Relaxed structures from a DFT study of CH3NHCH2 adsorbed on Ru(0001)

They can include metastable forms and reference structures, such as a clean host or a free molecule. Learned potentials proposed many of the starting structures, and made any amorphous part.

A slab (C2H6NRu64), relaxed in rev-vdW-DF2 with the first 32 atoms held:
73
Lattice="10.8425 0 0 -5.4212 9.3898 0 0 0 22.5" pbc="T T F"
Ru 0 1.565 6
Ru 2.711 1.565 6
Ru 5.421 1.565 6
Ru 8.132 1.565 6
Ru -1.355 3.912 6
Ru 1.355 3.912 6
Ru 4.066 3.912 6
Ru 6.777 3.912 6
Ru -2.711 6.26 6
Ru 0 6.26 6
Ru 2.711 6.26 6
Ru 5.421 6.26 6
Ru -4.066 8.607 6
Ru -1.355 8.607 6
Ru 1.355 8.607 6
Ru 4.066 8.607 6
Ru 1.355 0.783 8.138
Ru 4.066 0.783 8.138
Ru 6.777 0.783 8.138
Ru 9.487 0.783 8.138
Ru 0 3.13 8.138
Ru 2.711 3.13 8.138
Ru 5.421 3.13 8.138
Ru 8.132 3.13 8.138
Ru -1.355 5.477 8.138
Ru 1.355 5.477 8.138
Ru 4.066 5.477 8.138
Ru 6.777 5.477 8.138
Ru -2.711 7.825 8.138
Ru 0 7.825 8.138
Ru 2.711 7.825 8.138
Ru 5.421 7.825 8.138
Ru 0.009 1.559 10.276
Ru 2.713 1.557 10.274
Ru 5.44 1.557 10.256
Ru 8.138 1.561 10.254
Ru -1.347 3.909 10.267
Ru 1.364 3.906 10.272
Ru 4.07 3.914 10.265
Ru 6.786 3.913 10.264
Ru -2.707 6.257 10.274
Ru 0.005 6.253 10.267
Ru 2.718 6.255 10.271
Ru 5.426 6.256 10.263
Ru -4.06 8.604 10.266
Ru -1.351 8.601 10.271
Ru 1.365 8.607 10.263
Ru 4.071 8.604 10.267
Ru 1.343 0.778 12.334
Ru 9.477 0.78 12.33
Ru 0.005 3.124 12.335
Ru 2.686 3.136 12.323
Ru 8.166 3.14 12.317
Ru -1.356 5.47 12.331
Ru 1.359 5.472 12.331
Ru 4.06 5.498 12.326
Ru 6.784 5.495 12.327
Ru -2.72 7.81 12.331
Ru 0.002 7.779 12.318
Ru 2.717 7.823 12.329
Ru 5.42 7.822 12.336
Ru 4.077 0.774 12.355
Ru 6.746 0.776 12.402
Ru 5.425 3.149 12.364
C 5.585 1.125 14.193
H 4.494 0.774 14.303
N 5.571 2.582 14.451
H 6.516 2.876 14.726
H 6.087 0.541 14.987
H 3.578 2.805 15.099
C 4.591 3.056 15.45
H 4.671 4.147 15.541
H 4.772 2.576 16.427

A slab (C2H6NRu64), relaxed in rev-vdW-DF2 with the first 32 atoms held:
73
Lattice="10.8425 0 0 -5.4212 9.3898 0 0 0 22.5" pbc="T T F"
Ru 0 1.565 6
Ru 2.711 1.565 6
Ru 5.421 1.565 6
Ru 8.132 1.565 6
Ru -1.355 3.912 6
Ru 1.355 3.912 6
Ru 4.066 3.912 6
Ru 6.777 3.912 6
Ru -2.711 6.26 6
Ru 0 6.26 6
Ru 2.711 6.26 6
Ru 5.421 6.26 6
Ru -4.066 8.607 6
Ru -1.355 8.607 6
Ru 1.355 8.607 6
Ru 4.066 8.607 6
Ru 1.355 0.783 8.138
Ru 4.066 0.783 8.138
Ru 6.777 0.783 8.138
Ru 9.487 0.783 8.138
Ru 0 3.13 8.138
Ru 2.711 3.13 8.138
Ru 5.421 3.13 8.138
Ru 8.132 3.13 8.138
Ru -1.355 5.477 8.138
Ru 1.355 5.477 8.138
Ru 4.066 5.477 8.138
Ru 6.777 5.477 8.138
Ru -2.711 7.825 8.138
Ru 0 7.825 8.138
Ru 2.711 7.825 8.138
Ru 5.421 7.825 8.138
Ru 8.137 1.554 10.248
Ru 0.002 1.566 10.268
Ru 2.715 1.563 10.267
Ru 5.434 1.562 10.267
Ru -1.35 3.903 10.263
Ru 1.359 3.913 10.264
Ru 4.075 3.911 10.268
Ru 6.791 3.901 10.268
Ru -2.705 6.265 10.259
Ru 0.016 6.267 10.267
Ru 2.719 6.252 10.274
Ru 5.422 6.264 10.278
Ru -4.056 8.599 10.271
Ru -1.35 8.601 10.266
Ru 1.36 8.607 10.273
Ru 4.078 8.603 10.272
Ru 1.357 0.783 12.334
Ru 4.062 0.779 12.33
Ru 6.777 0.784 12.331
Ru 9.489 0.79 12.326
Ru 0.027 3.101 12.321
Ru 2.704 3.133 12.333
Ru 5.39 3.101 12.328
Ru 1.378 5.48 12.328
Ru 4.054 5.477 12.332
Ru 2.713 7.82 12.333
Ru 5.416 7.846 12.334
Ru -2.711 7.859 12.325
Ru 0.018 7.85 12.329
Ru 8.114 3.178 12.399
Ru 6.76 5.447 12.352
Ru -1.336 5.489 12.351
C 7.878 4.365 14.197
H 7.031 5.128 14.324
N -1.708 5.101 14.449
H -0.975 4.431 14.711
H 7.636 3.621 14.978
H -2.509 6.936 15.103
C -1.779 6.188 15.446
H -0.795 6.668 15.523
H -2.089 5.794 16.429

A slab (C2H6NRu64), relaxed in rev-vdW-DF2 with the first 32 atoms held:
73
Lattice="10.8425 0 0 -5.4212 9.3898 0 0 0 22.5" pbc="T T F"
Ru 0 1.565 6
Ru 2.711 1.565 6
Ru 5.421 1.565 6
Ru 8.132 1.565 6
Ru -1.355 3.912 6
Ru 1.355 3.912 6
Ru 4.066 3.912 6
Ru 6.777 3.912 6
Ru -2.711 6.26 6
Ru 0 6.26 6
Ru 2.711 6.26 6
Ru 5.421 6.26 6
Ru -4.066 8.607 6
Ru -1.355 8.607 6
Ru 1.355 8.607 6
Ru 4.066 8.607 6
Ru 1.355 0.783 8.138
Ru 4.066 0.783 8.138
Ru 6.777 0.783 8.138
Ru 9.487 0.783 8.138
Ru 0 3.13 8.138
Ru 2.711 3.13 8.138
Ru 5.421 3.13 8.138
Ru 8.132 3.13 8.138
Ru -1.355 5.477 8.138
Ru 1.355 5.477 8.138
Ru 4.066 5.477 8.138
Ru 6.777 5.477 8.138
Ru -2.711 7.825 8.138
Ru 0 7.825 8.138
Ru 2.711 7.825 8.138
Ru 5.421 7.825 8.138
Ru -2.701 6.259 10.25
Ru 0.005 1.558 10.266
Ru 2.719 1.565 10.268
Ru 5.424 1.551 10.277
Ru 8.135 1.561 10.268
Ru -1.353 3.913 10.268
Ru 1.366 3.908 10.265
Ru 4.065 3.906 10.261
Ru 6.786 3.917 10.266
Ru 0.007 6.252 10.274
Ru 2.704 6.258 10.267
Ru 5.436 6.257 10.262
Ru -4.058 8.597 10.271
Ru -1.353 8.604 10.271
Ru 1.365 8.607 10.275
Ru 4.072 8.6 10.264
Ru 1.355 0.784 12.333
Ru 4.054 0.763 12.334
Ru 6.785 0.766 12.332
Ru 9.49 0.774 12.331
Ru 0.009 3.127 12.331
Ru 2.684 3.102 12.326
Ru 8.173 3.109 12.327
Ru -1.356 5.472 12.329
Ru 1.329 5.471 12.331
Ru -2.711 7.818 12.33
Ru 0.006 7.821 12.333
Ru 2.697 7.839 12.325
Ru 5.439 7.854 12.324
Ru 5.456 3.126 12.352
Ru 6.748 5.421 12.399
Ru 4.056 5.497 12.354
C 5.805 4.604 14.19
H 5.624 3.483 14.331
N 4.52 5.291 14.459
H 3.83 4.639 14.852
H 5.34 7.188 14.869
H 6.572 4.817 14.957
C 4.626 6.479 15.322
H 3.645 6.966 15.394
H 4.99 6.196 16.325

A slab (C2H6NRu64), relaxed in rev-vdW-DF2 with the first 32 atoms held:
73
Lattice="10.8425 0 0 -5.4212 9.3898 0 0 0 22.5" pbc="T T F"
Ru 0 1.565 6
Ru 2.711 1.565 6
Ru 5.421 1.565 6
Ru 8.132 1.565 6
Ru -1.355 3.912 6
Ru 1.355 3.912 6
Ru 4.066 3.912 6
Ru 6.777 3.912 6
Ru -2.711 6.26 6
Ru 0 6.26 6
Ru 2.711 6.26 6
Ru 5.421 6.26 6
Ru -4.066 8.607 6
Ru -1.355 8.607 6
Ru 1.355 8.607 6
Ru 4.066 8.607 6
Ru 1.355 0.783 8.138
Ru 4.066 0.783 8.138
Ru 6.777 0.783 8.138
Ru 9.487 0.783 8.138
Ru 0 3.13 8.138
Ru 2.711 3.13 8.138
Ru 5.421 3.13 8.138
Ru 8.132 3.13 8.138
Ru -1.355 5.477 8.138
Ru 1.355 5.477 8.138
Ru 4.066 5.477 8.138
Ru 6.777 5.477 8.138
Ru -2.711 7.825 8.138
Ru 0 7.825 8.138
Ru 2.711 7.825 8.138
Ru 5.421 7.825 8.138
Ru -1.344 3.913 10.248
Ru 0.001 1.565 10.268
Ru 2.721 1.56 10.266
Ru 5.42 1.558 10.26
Ru 8.142 1.569 10.266
Ru 1.362 3.904 10.275
Ru 4.058 3.911 10.267
Ru 6.79 3.909 10.265
Ru -2.704 6.25 10.268
Ru 0.004 6.258 10.271
Ru 2.72 6.26 10.275
Ru 5.427 6.252 10.264
Ru -4.061 8.601 10.266
Ru -1.346 8.607 10.27
Ru 1.358 8.595 10.279
Ru 4.069 8.604 10.269
Ru 1.362 0.779 12.33
Ru 4.042 0.755 12.326
Ru 9.528 0.762 12.328
Ru -0.001 3.125 12.329
Ru 2.683 3.126 12.33
Ru -1.36 5.471 12.329
Ru 1.362 5.474 12.333
Ru 4.057 5.492 12.328
Ru 6.793 5.511 12.321
Ru -2.712 7.825 12.334
Ru -0.011 7.804 12.334
Ru 2.719 7.808 12.333
Ru 5.424 7.813 12.333
Ru 6.811 0.779 12.352
Ru 5.406 3.137 12.352
Ru 8.104 3.077 12.399
C 7.186 2.29 14.2
H 6.947 1.176 14.33
N 5.921 3.013 14.452
H 6.136 3.981 14.718
H 7.953 2.454 14.979
H 4.735 1.4 15.105
C 5.013 2.408 15.447
H 4.103 3.017 15.52
H 5.507 2.34 16.431

A slab (C2H6NRu64), relaxed in rev-vdW-DF2 with the first 32 atoms held:
73
Lattice="10.8425 0 0 -5.4212 9.3898 0 0 0 22.5" pbc="T T F"
Ru 0 1.565 6
Ru 2.711 1.565 6
Ru 5.421 1.565 6
Ru 8.132 1.565 6
Ru -1.355 3.912 6
Ru 1.355 3.912 6
Ru 4.066 3.912 6
Ru 6.777 3.912 6
Ru -2.711 6.26 6
Ru 0 6.26 6
Ru 2.711 6.26 6
Ru 5.421 6.26 6
Ru -4.066 8.607 6
Ru -1.355 8.607 6
Ru 1.355 8.607 6
Ru 4.066 8.607 6
Ru 1.355 0.783 8.138
Ru 4.066 0.783 8.138
Ru 6.777 0.783 8.138
Ru 9.487 0.783 8.138
Ru 0 3.13 8.138
Ru 2.711 3.13 8.138
Ru 5.421 3.13 8.138
Ru 8.132 3.13 8.138
Ru -1.355 5.477 8.138
Ru 1.355 5.477 8.138
Ru 4.066 5.477 8.138
Ru 6.777 5.477 8.138
Ru -2.711 7.825 8.138
Ru 0 7.825 8.138
Ru 2.711 7.825 8.138
Ru 5.421 7.825 8.138
Ru 0.001 6.259 10.246
Ru 2.721 1.547 10.267
Ru 0.013 1.561 10.263
Ru 5.427 1.563 10.266
Ru 8.142 1.561 10.267
Ru -1.342 3.91 10.268
Ru 1.357 3.915 10.266
Ru 4.081 3.904 10.258
Ru 6.779 3.908 10.27
Ru -2.704 6.251 10.272
Ru 2.708 6.254 10.268
Ru 5.437 6.257 10.28
Ru -4.064 8.603 10.273
Ru -1.344 8.604 10.274
Ru 1.362 8.597 10.268
Ru 4.075 8.6 10.267
Ru 1.352 0.76 12.328
Ru 4.086 0.755 12.33
Ru 6.779 0.786 12.331
Ru 9.499 0.788 12.331
Ru -0.031 3.116 12.322
Ru 2.716 3.108 12.35
Ru 5.458 3.115 12.325
Ru 8.135 3.127 12.334
Ru -1.345 5.472 12.329
Ru 6.805 5.472 12.334
Ru -2.707 7.825 12.332
Ru 0.007 7.822 12.33
Ru 5.433 7.835 12.333
Ru 2.716 7.865 12.328
Ru 1.416 5.476 12.398
Ru 4.057 5.503 12.352
C 2.559 5.073 14.2
H 3.64 5.426 14.332
N 2.568 3.615 14.449
H 1.623 3.315 14.716
H 2.029 5.65 14.98
H 4.561 3.392 15.093
C 3.55 3.129 15.438
H 3.479 2.036 15.509
H 3.366 3.589 16.425
